Relaxed structures: Fm-3m Au(100) on Fm-3m CaSe(100)

2 cells of Au(100) on 1 of CaSe(100), with [010] along [011]; the film is strained by +1.8% and +1.8% in the plane and −3.4% along its normal. The learned potential PET-MAD placed the film on the substrate, for up to three pairs of terminations. DFT then relaxed up to 6 Å on each side of the interface, with the rest of the substrate held and the rest of the film rigid, and the same atoms of each slab alone.

The interface (Au12Ca7Se7), relaxed in r2SCAN+rVV10:
26
Lattice="4.1864 0 0 0 4.1864 0 0 0 44.8" pbc="T T F"
Se 2.094 2.092 7.194
Ca 0.001 4.185 7.306
Ca 2.094 2.093 10.159
Se 4.185 4.186 10.201
Ca 0 0 13.138
Se 2.093 2.093 13.138
Se 0 0 16.099
Ca 2.093 2.093 16.099
Ca 0 0 19.059
Se 2.093 2.093 19.059
Se 0.004 0.005 22.009
Ca 2.098 2.099 22.007
Se 2.072 2.078 24.97
Ca 4.148 4.16 24.951
Au 2.775 2.679 27.625
Au 0.627 0.538 27.805
Au 2.727 0.547 29.709
Au 0.636 2.638 29.711
Au 0.637 0.548 31.687
Au 2.724 2.636 31.673
Au 2.725 0.544 33.662
Au 0.632 2.637 33.662
Au 0.629 0.539 35.668
Au 2.722 2.632 35.668
Au 2.723 0.54 37.632
Au 0.63 2.633 37.632

The strained slab of Fm-3m Au(100) alone (Au12), relaxed in r2SCAN+rVV10:
12
Lattice="4.1864 0 0 0 4.1864 0 0 0 23.04" pbc="T T F"
Au 0.642 0.553 6.59
Au 2.737 2.645 6.59
Au 2.734 0.552 8.56
Au 0.642 2.646 8.56
Au 0.641 0.553 10.534
Au 2.735 2.646 10.534
Au 2.734 0.553 12.517
Au 0.641 2.646 12.517
Au 0.637 0.548 14.523
Au 2.731 2.641 14.523
Au 2.732 0.548 16.488
Au 0.639 2.642 16.488
